Relaxed surfaces of Mn5Al8 (R3m)

Miller indices refer to the conventional cell with roughly a = 12.6 Å, c = 7.7 Å. A slab's termination, or an adsorbate's site, needn't be the most stable one. Unless it was free, the lattice is the bulk crystal's, which may come from another functional.

A (41-50) slab (80 Al and 50 Mn atoms, net moment 36.7 μB), relaxed in r2SCAN with the first 45 atoms held:
130
Lattice="7.8919 0 0 2.7372 19.7352 0 0 0 26.0556" pbc="T T F"
Al 6.002 19.707 10.885
Al 6.379 5.51 11.122
Al 4.409 8.019 11.267
Mn 7.13 7.994 11.276
Al 1.055 1.474 11.398
Mn 5.282 1.475 11.398
Mn 5.691 14.691 11.549
Al 8.471 14.656 11.545
Al 6.442 17.163 11.67
Mn 7.13 3.15 11.97
Mn 1.864 8.198 12.121
Al 3.189 10.519 12.101
Mn 8.3 10.549 12.12
Mn 4.529 3.904 12.228
Al 1.751 3.979 12.253
Al 3.814 16.435 12.317
Mn 7.083 0.166 12.525
Al 6.423 12.398 12.58
Al 9.096 17.351 12.584
Al 5.906 9.752 12.742
Al 3.814 13.286 12.928
Al 3.233 1.775 12.984
Al 3.195 6.026 12.953
Mn 8.246 6.052 12.962
Al 4.473 19.237 13.091
Mn 7.194 19.223 13.069
Al 5.938 7.041 13.3
Al 9.052 12.578 13.537
Al 7.082 15.088 13.682
Mn 9.803 15.063 13.691
Al 3.728 8.543 13.813
Mn 7.956 8.543 13.813
Al 0.516 1.989 13.96
Mn 5.627 2.025 13.964
Al 6.379 4.497 14.085
Mn 1.911 10.219 14.386
Mn 4.537 15.267 14.536
Mn 3.081 17.618 14.535
Al 5.862 17.588 14.516
Mn 7.202 10.973 14.643
Al 3.75 3.769 14.732
Al 4.425 11.048 14.669
Mn 1.864 7.235 14.94
Al 1.141 4.685 15
Al 9.097 19.467 14.995
Mn 7.007 13.8 7.248
Mn 4.698 8.866 7.283
Mn 5.633 16.197 7.312
Al 8.399 16.354 7.318
Al 7.252 9.426 7.489
Mn 2.064 9.674 7.476
Al 6.452 2.347 7.618
Al 3.754 3.109 7.68
Al 8.819 7.292 7.65
Al 3.17 15.297 7.695
Mn 4.567 5.622 7.794
Al 3.702 18.021 7.86
Al 9.118 18.97 8
Al 7.195 5.138 8.089
Mn 5.626 11.516 8.056
Al 8.411 11.636 8.14
Al 3.201 12.484 8.217
Mn 2.013 5.029 8.301
Al 1.754 0.948 8.698
Al 6.45 18.196 8.687
Mn 4.534 0.933 8.818
Mn 5.188 14.088 8.835
Al 9.003 14.143 8.883
Mn 3.09 7.611 9.041
Al 5.984 7.46 9.089
Al 3.726 10.081 9.449
Al 8.35 3.399 9.638
Mn 7.134 15.772 9.571
Mn 5.611 3.525 9.72
Mn 7.093 1.116 9.751
Mn 4.557 16.528 9.835
Al 9.691 16.64 9.79
Al 8.976 9.201 9.865
Mn 7.078 12.886 10.053
Al 6.451 10.265 10.167
Al 3.201 2.738 10.275
Al 3.736 5.393 10.295
Al 1.065 6.345 10.388
Al 3.254 14.412 10.511
Al 3.25 18.696 10.539
Al 1.766 12.108 10.588
Mn 4.504 12.178 10.617
Mn 8.301 18.725 10.562
Al 8.566 16.811 15.175
Al 3.643 0.519 15.288
Al 5.901 13.111 15.333
Mn 3.038 13.101 15.407
Al 4.424 6.536 15.466
Mn 7.17 6.492 15.465
Al 5.915 8.849 15.535
Al 8.634 14.116 15.751
Al 0.958 0.023 16.095
Mn 1.893 2.463 16.191
Al 7.122 2.51 16.166
Mn 2.756 15.626 16.234
Al 3.168 9.039 16.262
Al 6.422 15.6 16.252
Mn 8.273 9.104 16.563
Al 9.057 11.544 16.579
Mn 4.621 2.414 16.745
Mn 4.648 17.405 16.813
Mn 2.919 5.015 16.873
Al 5.646 4.837 17.006
Mn 9.888 17.97 17.01
Al 6.424 11.076 17.142
Al 7.195 18.113 17.211
Al 1.293 6.895 17.443
Mn 4.572 14.221 17.387
Al 3.777 11.591 17.52
Al 6.094 0.431 17.74
Al 8.396 4.371 17.73
Mn 3.003 0.511 17.821
Al 6.537 7.342 17.81
Mn 2.065 13.647 17.962
Al 7.178 13.598 18.008
Al 8.602 15.931 18.035
Mn 4.86 9.317 18.145
Al 3.889 6.949 18.206
Al 0.771 1.746 18.451
Mn 3.251 3.289 18.642
Al 2.207 9.41 18.585
Al 3.601 18.845 18.731
Al 6.212 2.932 18.817
Al 5.935 16.068 18.79
Mn 3.22 16.155 18.781

A (40-41) slab (64 Al and 40 Mn atoms, net moment 26.3 μB), relaxed in r2SCAN with the first 37 atoms held:
104
Lattice="12.8429 0 0 -6.3766 11.2077 0 0 0 24.6205" pbc="T T F"
Mn 5.348 3.187 10.223
Al 7.565 4.533 10.382
Mn 7.717 2.044 11.133
Mn 5.536 5.975 11.117
Al -0.702 1.596 11.186
Al 3.06 1.909 11.153
Al -3.032 5.822 11.185
Al 3.594 9.676 11.249
Al -5.476 10.024 11.192
Mn 1.194 5.613 11.296
Mn -1.038 9.606 11.3
Mn 1.355 8.417 12.147
Al -1.086 4.33 12.24
Mn -1.021 7.002 12.197
Al -3.369 8.292 12.254
Mn 5.359 1.483 12.367
Mn 3.888 4.139 12.37
Al 9.751 1.15 12.532
Al 3.346 6.73 12.53
Al 5.778 8.143 12.532
Al 0.944 10.962 12.483
Mn 6.355 3.831 12.584
Al 8.96 3.728 12.682
Al 7.543 6.105 12.66
Al 1.305 3.527 12.806
Mn 5.361 10.678 12.836
Al -2.818 10.777 12.789
Al 1.112 0.816 12.995
Mn -0.917 2.259 13.73
Mn -5.112 9.535 13.746
Al 3.358 2.105 13.798
Al 0.914 6.308 13.805
Al -0.688 9.087 13.8
Al 3.073 9.4 13.766
Mn 7.584 1.897 13.909
Mn 5.351 5.89 13.913
Al -2.859 5.959 13.863
Mn 5.432 8.983 7.087
Mn 0.116 0.088 7.23
Mn 10.412 0.42 7.151
Al 2.778 0.029 7.404
Al 1.285 2.468 7.378
Al -0.716 4.309 7.386
Al 9.739 3.041 7.488
Al -3.219 8.535 7.478
Mn -1.08 6.909 7.647
Al 7.283 7.061 7.578
Al 1.171 8.24 7.643
Al 1.241 11.094 7.646
Al 3.695 6.878 7.656
Al 9.509 5.635 8.413
Mn 1.321 5.674 8.412
Al 3.339 9.528 8.44
Mn -0.965 9.676 8.413
Al 7.296 2.562 8.534
Al 5.714 5.122 8.49
Al 3.641 2.236 8.61
Mn -1.031 2.061 8.678
Mn -5.271 9.42 8.658
Mn 5.405 10.716 9.525
Al 9.443 0.772 9.65
Mn 1.284 0.898 9.582
Al 5.366 8.082 9.616
Mn -1.042 5.215 9.792
Mn -2.46 7.832 9.83
Al 5.738 0.686 9.859
Al 0.913 3.457 9.863
Al 3.363 4.808 9.881
Mn -0.007 7.543 9.95
Al -3.086 10.452 9.921
Al 2.566 7.438 10.042
Al 1.134 9.812 10.012
Al 10.02 3.281 10.21
Al 7.787 7.313 10.245
Mn 5.369 3.297 14.806
Mn 7.676 4.668 14.817
Al 5.373 0.718 14.869
Al 3.124 4.58 14.854
Mn 10.28 0.341 14.974
Mn 5.305 9.014 14.954
Al -0.894 4.446 15.149
Al 7.237 7.213 15.149
Al -3.17 8.438 15.101
Mn -0.005 0.146 15.204
Al 9.628 2.984 15.217
Al 1.123 2.641 15.446
Al -3.62 11.081 15.44
Mn -1.108 6.968 15.458
Al 3.497 7.089 15.458
Al 1.297 10.911 15.483
Al 1.02 8.224 16.019
Mn 1.184 5.596 16.293
Mn -1.196 9.727 16.275
Al 9.481 5.804 16.365
Mn -1.148 2.117 16.506
Al 3.658 2.26 16.537
Al 7.127 2.492 16.486
Al 5.622 5.341 16.465
Mn -5.28 9.378 16.54
Al 3.249 9.51 16.636
Al 9.288 1.129 17.283
Al 5.46 7.917 17.331
Mn 1.342 0.883 17.448
Mn 5.33 10.765 17.404
